Relaxed structures: amorphous Bi70Zn30 oxide

A learned potential made each cell by melting and quenching, and DFT then relaxed it at 0 K.

A cell of the glass, with its volume free (Bi30O58Zn13), relaxed in r2SCAN+rVV10:
101
Lattice="11.7751 0 0 0 11.7751 0 0 0 11.7751" pbc="T T T"
Bi 3.334 5.381 -0.001
Bi 7.583 6.809 0.014
Zn 1.202 10.795 0.123
Bi 4.48 1.316 0.2
O 1.338 4.612 0.214
O 2.676 7.484 0.165
Bi 4.279 9.236 0.356
Zn 9.642 4.351 0.521
O 7.753 4.669 0.65
Zn 10.326 11.664 0.747
O 5.652 7.62 0.958
O 6.462 1.599 1.171
Bi 10.799 7.196 1.201
O 6.075 10.457 1.316
O 2.806 11.559 1.359
O 8.691 11.083 1.555
O 3.487 2.47 1.729
O 0.109 11.347 1.693
Bi 1.472 1.377 1.814
Zn 7.154 3.322 1.832
O 8.735 7.52 1.763
O 10.586 5.127 2.024
O 3.707 5.251 2.078
Zn 6.049 8.616 2.577
O 4.063 9.316 2.74
Bi 7.004 0.206 2.826
Bi 0.722 4.835 2.886
Zn 3.746 11.192 3.062
O 8.148 2.195 3.207
Bi 3.24 7.14 3.333
O 6.29 4.216 3.363
O 0.336 6.88 3.404
Bi 4.272 3.677 3.502
Bi 9.303 9.331 3.487
O 4.895 0.8 3.734
Bi 1.338 9.712 3.781
O 5.256 7.132 3.919
O 7.249 9.327 3.883
Bi 10.035 1.535 4.171
Bi 7.691 6.125 4.163
O 2.149 11.597 4.251
O 0.008 3.474 4.437
O 9.306 11.262 4.549
O 2.917 5.297 4.714
Zn 7.405 3.003 4.933
O 9.391 7.632 4.989
Zn 11.315 7.283 5.153
O 2.582 8.618 5.157
O 11.489 9.446 5.17
Bi 1.558 2.224 5.263
O 8.396 4.629 5.448
Bi 5.357 8.592 5.604
Bi 4.682 0.908 5.825
O 11.705 1.067 5.806
O 5.661 2.741 5.812
O 8.811 1.748 5.893
O 6.832 7.007 5.94
Zn 8.157 11.633 6.155
O 6.261 11.402 6.253
O 0.482 6.28 6.463
Bi 11.114 10.886 6.723
Bi 2.556 5.538 6.824
O 4.095 7.375 6.941
O 1.482 3.338 7.058
Zn 2.501 8.766 7.178
Bi 10.951 3.75 7.252
Bi 8.392 7.953 7.261
O 8.873 10.142 7.256
Bi 7.087 4.518 7.697
O 1.112 10.101 7.701
O 6.315 8.754 7.754
O 3.882 10.265 7.849
O 4.758 5.054 8.349
Zn 0.273 6.86 8.327
Bi 5.875 10.781 8.592
O 11.001 2.063 8.657
O 9.073 4.194 8.654
O 2.026 7.499 8.735
Bi 4.476 2.852 8.806
O 10.327 7.571 8.829
Bi 2.443 11.53 8.845
O 7.21 6.4 8.896
Bi 5.133 7.169 8.886
O 6.543 2.824 9.007
O 11.675 4.936 8.952
O 4.467 0.605 9.466
Zn 9.876 5.746 9.506
Bi 9.249 2.044 9.828
Bi 10.364 9.601 9.826
Bi 0.782 3.187 10.382
Zn 1.699 8.306 10.445
O 5.761 9.529 10.42
O 2.4 10.228 10.478
O 9.845 0.036 10.703
O 4.049 3.148 10.858
O 8.676 9.053 11.019
O 10.546 2.991 11.29
O 0.037 9.098 11.309
O 9.824 6.153 11.358
O 1.258 1.265 11.484
Bi 7.473 10.796 11.459

A cell of the glass, with its volume free (Bi30O58Zn13), relaxed in r2SCAN+rVV10:
101
Lattice="11.901 0 0 0 11.901 0 0 0 11.901" pbc="T T T"
O 4.82 10.473 0.028
O 11.45 11.84 0.03
O 11.58 3.917 0.24
O 6.868 4.253 0.168
O 2.977 4.205 0.283
O 7.723 10.049 0.266
Bi 9.447 4 0.766
O 6.479 7.54 0.837
Bi 2.966 9.761 0.906
Bi 8.96 11.763 0.88
O 0.757 8.68 0.995
O 1.59 1.519 1.209
Zn 6.356 2.641 1.241
Zn 1.259 3.409 1.154
O 10.049 6.298 1.202
Bi 8.595 8.307 1.276
O 10.194 9.952 1.295
Zn 3.515 1.142 1.611
O 4.917 5.592 2.002
Zn 3.639 4.179 2.198
O 4.699 2.553 2.252
Bi 0.407 0.119 2.527
O 7.828 2.595 2.516
Bi 11.669 5.868 2.535
O 10.342 0.988 2.755
O 7.968 11.412 2.792
O 3.617 11.524 2.773
O 1.863 4.165 2.901
Zn 0.5 8.728 2.942
O 10.39 4.295 3.122
Bi 4.773 7.451 3.059
Bi 5.597 10.868 3.198
O 2.311 7.833 3.289
Zn 10.918 2.592 3.744
Bi 7.751 5.126 3.707
O 11.219 7.418 3.919
Bi 8.161 1.198 4.034
O 0.791 1.646 4.103
O 6.593 6.93 4.088
O 0.178 10.294 4.058
Zn 5.104 2.439 4.159
O 6.016 0.726 4.34
O 6.327 3.93 4.713
O 3.999 6.163 4.653
Bi 1.623 3.422 4.995
O 5.35 9.552 4.963
Bi 9.849 10.039 5.037
Bi 1.971 6.817 5.143
O 3.71 3.145 5.318
O 8.71 5.28 5.61
Zn 6.701 8.17 5.641
O 8.637 8.328 5.616
O 10.682 2.701 5.677
Zn 1.055 9.819 5.695
Bi 4.989 5.07 6.217
O 2.457 8.514 6.224
Zn 3.915 9.972 6.157
O 11.197 9.15 6.406
Bi 10.151 7.059 6.458
O 2.268 11.154 6.527
O 9.243 11.528 6.526
Bi 8.967 3.355 6.697
Bi 11.781 0.852 6.76
O 1.396 2.305 7.027
O 2.948 5.532 7.039
O 5.803 7.103 7.009
Bi 3.439 1.937 7.798
O 9.9 4.564 8.083
O 4.384 9.889 8.081
O 10.235 1.701 8.185
O 9.357 7.711 8.309
Bi 2.043 10.381 8.545
Bi 4.598 7.857 8.624
Bi 9.212 11.752 8.637
Bi 1.666 5.156 8.682
O 7.442 0.935 8.811
O 0.313 11.744 8.759
O 3.033 0.292 9.136
O 2.495 3.238 9.243
O 5.043 2.462 9.535
Bi 8.13 6.704 9.582
Bi 10.803 3.44 9.757
O 6.343 8.142 9.832
Bi 7.247 2.739 10.007
O 3.062 5.961 9.994
Bi 5.142 0.182 10.405
O 0.47 6.803 10.38
O 9.589 5.059 10.663
Zn 3.716 3.119 10.82
Bi 1.313 0.87 10.891
O 9.349 2.365 10.903
O 9.14 7.835 11.121
O 1.826 10.643 11.12
Zn 10.723 6.574 11.234
Bi 11.509 9.744 11.436
Zn 6.117 9.128 11.495
O 3.648 1.202 11.559
O 6.659 1.417 11.61
Bi 2.019 6.433 11.834
Bi 5.471 5.879 11.86
O 3.621 7.907 11.897

A cell of the glass, with its volume free (Bi30O58Zn13), relaxed in r2SCAN+rVV10:
101
Lattice="11.8501 0 0 0 11.8501 0 0 0 11.8501" pbc="T T T"
Zn 1.184 5.831 0.005
Bi 10.031 0.035 0.224
Zn 1.211 2.506 0.493
O 1.316 9.559 0.506
O 0.174 0.739 0.87
O 0.741 4.335 1.081
Bi 8.069 9.236 1.143
O 10.305 9.9 1.126
O 0.155 7.106 1.204
O 4.094 11.666 1.235
Bi 4.26 1.957 1.306
Bi 4.65 6.905 1.293
O 8.592 7.078 1.736
O 9.383 0.787 2.274
O 2.241 2.364 2.316
O 3.487 8.666 2.289
O 3.711 5.318 2.503
Zn 2.047 4.337 2.642
Bi 10.894 5.791 2.567
Bi 1.43 8.924 2.607
Bi 7.852 3.086 2.87
Bi 11.461 1.557 3.067
O 5.946 6.863 3.075
Bi 4.202 10.8 3.151
O 2.109 10.878 3.391
O 7.113 1.269 3.83
Bi 8.061 7.032 3.77
O 7.791 10.073 3.76
O 6.009 3.592 3.913
O 0.632 5.041 3.852
O 8.547 4.958 3.91
O 10.431 7.342 3.935
O 11.142 11.5 3.89
O 4.222 0.941 4.058
O 9.622 2.569 4.233
Bi 8.89 0.026 4.328
Zn 2.693 2.072 4.255
Bi 4.678 5.408 4.402
O 3.121 3.879 4.8
O 2.822 6.75 5.045
Zn 0.85 11.144 5.006
O 1.047 1.431 5.065
Bi 5.786 1.922 5.397
O 1.059 9.233 5.441
Bi 6.521 9.631 5.423
Zn 9.05 3.902 5.542
Bi 1.527 5.24 5.792
Bi 10.941 8.487 5.843
O 6.432 11.612 6.146
Zn 2.566 8.279 6.197
O 7.579 2.914 6.518
O 0.021 6.75 6.56
O 8.18 9.118 6.595
O 3.854 9.654 6.823
Bi 11.773 1.749 6.876
O 0.003 11.473 6.944
O 9.203 5.007 7.106
Bi 2.842 11.522 7.505
Bi 7.14 5.503 7.632
O 11.776 4.083 7.938
O 2.948 7.152 7.942
O 1.596 1.786 8.139
Bi 5 8.117 8.087
Zn 6.145 11.657 8.061
O 10.798 8.79 8.234
Bi 8.663 2.529 8.441
Bi 10.758 5.981 8.477
Zn 11.798 10.418 8.563
O 8.222 7.129 8.727
Bi 8.646 9.258 8.721
O 4.387 0.29 8.842
O 7.436 0.903 8.913
O 6.297 9.851 8.95
O 1.871 10.483 9.064
O 7.395 4.096 9.205
Bi 1.479 3.71 9.354
O 5.809 6.387 9.363
O 4.346 3.741 9.46
Bi 2.079 7.839 9.744
Zn 4.148 1.885 9.902
O 0.75 5.903 9.911
O 4.1 8.674 9.902
Zn 4.333 5.457 10.317
O 9.726 5.245 10.512
O 11.439 10.819 10.507
Zn 6.073 3.633 10.598
O 11.842 2.788 10.651
O 8.845 2.244 10.805
Zn 7.323 0.951 10.89
Bi 7.542 6.512 10.916
Bi 5.435 10.185 10.938
O 8.935 8.467 11.112
O 2.961 6.458 11.248
O 5.69 1.862 11.298
Bi 1.592 11.39 11.295
O 2.892 1.944 11.481
Bi 11.161 8.598 11.505
O 7.49 11.011 11.552
Bi 10.185 3.644 11.702
O 5.803 5.157 11.824
O 6.286 8.387 11.811

A cell of the glass, with its volume free (Bi30O58Zn13), relaxed in r2SCAN+rVV10:
101
Lattice="11.9473 0 0 0 11.9473 0 0 0 11.9473" pbc="T T T"
O 11.33 7.221 0.24
O 4.309 0.619 0.432
O 8.863 0.248 0.491
Bi 7.474 8.292 0.504
Bi 3.588 2.752 0.562
Bi 2.489 6.364 0.623
O 11.159 1.935 0.81
O 8.762 2.988 0.784
Zn 0.955 1.267 0.94
Bi 3.411 10.719 0.857
Zn 9.969 10.668 0.869
O 5.905 9.827 1.002
O 1.47 11.446 1.394
O 3.972 5.175 1.519
O 9.11 9.012 1.666
Bi 6.96 4.07 1.764
O 1.971 2.707 1.959
Zn 10.765 7.938 1.975
O 1.171 5.781 2.136
O 8.41 5.571 2.311
O 0.617 8.797 2.281
O 4.877 2.767 2.385
Bi 9.748 1.857 2.475
O 10.78 11.272 2.577
Zn 0.798 3.907 2.962
O 3.98 10.924 3.02
O 7.523 2.578 3.211
O 10.852 3.572 3.25
Bi 5.643 9.671 3.232
Bi 0.732 10.633 3.322
Bi 3.879 4.638 3.647
Zn 9.899 5.169 3.565
O 7.085 11.181 3.552
O 6.04 4.973 3.653
O 10.756 6.951 3.711
Bi 5.782 1.413 3.751
Bi 1.084 7.041 3.939
Bi 7.192 6.768 4.009
O 3.638 6.881 4.114
Bi 9.147 10.469 4.119
O 1.25 4.973 4.592
O 11.358 9.54 5.088
O 8.748 5.804 5.152
O 5.076 2.762 5.29
O 8.059 8.768 5.346
O 9.445 0.227 5.377
O 2.277 9.111 5.539
O 5.081 9.443 5.575
O 6.035 6.582 5.88
Bi 9.93 7.528 5.913
O 1.843 2.706 6.02
Bi 3.515 11.197 5.959
Bi 3.953 7.642 6.071
O 1.336 11.607 6.25
Bi 6.296 4.178 6.399
Zn 1.106 4.631 6.474
Zn 6.83 9.643 6.553
Bi 0.266 1.568 6.71
Zn 3.584 2.672 6.834
Bi 0.639 9.692 6.83
O 11.358 6.026 6.862
O 4.274 4.566 6.984
O 7.028 11.507 7.061
Bi 8.941 0.334 7.395
O 4.066 0.899 7.393
Zn 6.888 7.007 7.559
O 11.844 3.529 7.752
O 1.922 5.939 7.835
Bi 9.975 4.674 7.851
O 3.311 10.294 7.916
O 9.855 10.46 7.945
O 6.504 2.531 7.954
O 8.816 6.804 7.977
Zn 5.841 0.671 8.151
O 6.324 8.686 8.214
Zn 0.307 6.65 8.617
O 0.937 1.168 8.71
O 6.366 5.362 8.723
Zn 5.002 9.858 8.738
Bi 3.596 5.291 8.947
O 2.91 3.29 8.951
O 11.88 8.399 9.308
Bi 2.881 0.247 9.475
O 10.988 5.459 9.604
Zn 7.925 6.003 9.642
Bi 9.61 9.049 9.569
O 5.394 11.448 9.733
Bi 0.983 3.125 9.895
Bi 6.632 3.273 9.908
O 8.594 4.08 9.947
O 7.57 1.333 10.21
O 2.182 10.507 10.589
O 2.145 4.979 11.047
O 7.859 9.779 10.976
O 8.723 6.869 11.097
O 10.794 10.198 11.106
O 1.968 1.705 11.232
Bi 9.608 1.782 11.167
Bi 0.646 9.086 11.236
Bi 6.67 11.65 11.57
Bi 10.277 5.5 11.667

A cell of the glass, with its volume free (Bi30O57Zn12), relaxed in r2SCAN+rVV10:
99
Lattice="11.8596 0 0 0 11.8596 0 0 0 11.8596" pbc="T T T"
O 11.518 9.219 0.372
O 5.195 0.238 0.547
O 7.186 6.231 0.502
O 6.31 3.304 0.597
O 2.138 7.485 0.646
O 0.42 3.26 0.69
Zn 6.606 1.475 0.992
Bi 3.479 1.326 1.168
O 9.134 7.948 1.152
O 6.611 9.457 1.248
O 0.096 0.214 1.276
Bi 3.349 9.275 1.402
Bi 9.58 10.011 1.367
O 7.949 0.276 1.714
O 2.222 4.671 1.814
Bi 0.151 7.829 1.875
O 2.938 11.377 2.138
O 4.842 6.31 2.245
Bi 7.409 7.321 2.446
Zn 1.042 3.283 2.545
Bi 5.509 4.048 2.695
O 1.623 9.226 2.664
O 7.467 4.922 2.908
Bi 6.57 10.895 2.948
Bi 2.925 6.181 3.049
O 10.878 9.342 3.126
Bi 0.957 11.461 3.148
Bi 8.759 1.874 3.216
O 6.419 2.056 3.185
O 2.136 1.762 3.295
O 8.258 9.695 3.436
O 9.277 6.642 3.596
O 10.421 0.771 4.229
O 3.341 4.59 4.423
O 0.451 3.441 4.495
O 7.671 0.391 4.612
Bi 9.921 8.253 4.725
O 11.79 7.243 4.899
O 5.188 9.69 4.921
O 5.984 4.185 5.024
Bi 7.926 5.18 4.983
O 8.533 2.93 5.12
Zn 6.57 2.219 5.208
O 6.951 7.211 5.155
Bi 2.316 2.688 5.261
Zn 11.34 1.843 5.551
Bi 4.065 11.326 5.622
Bi 9.22 11.256 5.594
O 2.333 10.152 5.778
O 1.128 0.835 5.933
Zn 4.549 5.111 5.933
Bi 11.238 5.105 5.952
Bi 1.875 7.628 6.01
O 4.158 6.954 6.337
Bi 5.782 8.306 6.491
O 1.283 5.56 6.698
O 6.026 1.569 6.895
O 10.968 3.101 6.992
Zn 9.028 2.689 7.072
Bi 0.791 10.759 7.124
O 9.441 0.791 7.231
O 7.925 10.36 7.361
O 4.368 4.132 7.632
O 4.742 10.824 7.552
O 1.128 8.59 7.73
Zn 6.529 11.737 7.687
O 10.239 5.881 7.829
O 7.847 3.949 7.886
Bi 8.126 6.013 8.322
Bi 5.779 2.89 8.622
O 1.554 3.161 8.602
Bi 2.589 5.06 8.683
Zn 11.586 2.657 8.798
O 1.817 11.363 8.83
Bi 9.134 11.165 9.003
O 4.117 1.497 9.135
O 7.348 0.234 9.501
Bi 3.799 11.341 9.573
Zn 10.908 5.533 9.693
O 3.53 7.263 9.804
Zn 2.603 2.38 10.006
O 6.43 5.148 9.954
O 10.468 3.659 10.127
O 11.351 1.121 10.169
O 9.077 6.23 10.223
O 0.79 5.879 10.422
Bi 1.63 7.967 10.376
O 6.363 8.043 10.501
O 3.173 4.181 10.658
O 8.541 9.769 10.84
Bi 6.447 10.137 11.104
O 2.392 0.836 11.221
Bi 5.059 6.434 11.185
Zn 8.299 7.722 11.232
Bi 0.678 11.246 11.198
O 2.626 9.966 11.399
Bi 7.839 4.479 11.459
Bi 10.618 2.316 11.75
Zn 1.651 4.713 11.805

A cell of the glass, with its volume free (Bi30O58Zn13), relaxed in r2SCAN+rVV10:
101
Lattice="11.7741 0 0 0 11.7741 0 0 0 11.7741" pbc="T T T"
O 4.28 7.101 0.136
Bi 0.748 11.43 0.113
Bi 3.435 2.492 0.37
Zn 3.063 5.612 0.482
Zn 10.822 8.128 0.472
O 8.786 8.539 0.457
O 1.167 6.074 0.719
Bi 5.501 11.394 0.74
Bi 3.194 8.989 0.789
O 7.031 6.005 1.007
O 0.305 9.478 0.983
O 2.669 11.273 0.969
Bi 6.635 3.873 1.204
O 7.63 11.168 1.274
O 4.203 4.298 1.47
Zn 5.473 7.027 1.698
O 5.075 9.525 1.757
O 8.668 3.675 1.904
O 2.118 2.275 1.988
Zn 9.685 5.363 2.001
Bi 11.628 2.404 2.223
O 10.69 7.17 2.158
O 4.693 0.567 2.586
O 0.429 11.742 2.626
Zn 2.58 0.396 2.767
O 11.268 4.463 2.837
Zn 8.392 0.156 2.866
O 3.847 6.506 2.934
Bi 8.615 8.185 3.036
Bi 0.676 6.164 3.052
O 9.771 1.57 3.266
O 7.102 1.659 3.31
O 6.497 7.649 3.287
Bi 0.018 9.759 3.254
O 6.383 4.42 3.369
O 2.149 9.496 3.647
Bi 4.136 4.561 3.743
O 8.798 6.14 3.7
Zn 5.692 9.395 3.658
O 9.582 10.747 3.946
Bi 8.429 3.164 3.982
Zn 3.195 7.899 4.047
O 0.321 2.14 4.316
O 6.857 10.839 4.329
Bi 5.528 0.829 4.52
Zn 6.935 6.03 4.466
Zn 10.937 0.524 4.56
O 2.941 0.481 4.684
O 1.93 4.696 4.761
O 11.502 6.681 5.077
O 4.456 9.086 5.066
O 8.525 8.348 5.289
O 5.207 5.617 5.523
O 0.283 10.785 5.511
Bi 1.82 2.663 5.627
Zn 9.551 6.568 5.577
Bi 2.485 10.448 5.674
Bi 8.458 10.427 5.784
O 2.709 7.256 5.853
O 6.791 2.277 6.237
O 7.962 5.218 6.177
O 10.148 0.731 6.388
Zn 6.305 4.229 6.533
Bi 1.088 5.963 6.545
Bi 4.661 7.458 6.68
O 0.316 3.438 6.944
Bi 9.947 2.797 7.266
O 9.936 6.667 7.541
O 6.657 11.081 7.519
O 1.768 0.499 7.65
Bi 11.553 11.509 7.69
Zn 8.378 5.597 8.055
O 0.888 7.756 8.059
Bi 6.418 1.519 8.181
O 5.421 3.72 8.181
O 3.441 9.333 8.154
O 3.718 6.411 8.494
Bi 10.578 8.373 8.507
O 11.103 1.627 8.804
O 8.377 1.917 8.787
O 6.799 6.394 8.926
O 9.707 4.339 9.001
Bi 6.43 9.522 8.954
Bi 1.221 2.687 9.324
Bi 3.167 11.276 9.32
Bi 2.461 8 9.447
O 8.5 9.158 9.373
Bi 5.177 5.187 9.665
O 1.413 10.292 10.034
O 10.812 7.506 10.415
O 6.811 10.878 10.536
O 2.105 1.194 10.606
Bi 9.27 3.034 10.602
O 7.447 4.27 10.793
Bi 0.101 5.433 10.754
O 2.697 4.075 10.932
O 4.153 9.886 10.863
O 11.667 3.228 10.956
Bi 8.214 6.462 10.987
Bi 8.759 10.435 11.285
O 9.951 5.231 11.748
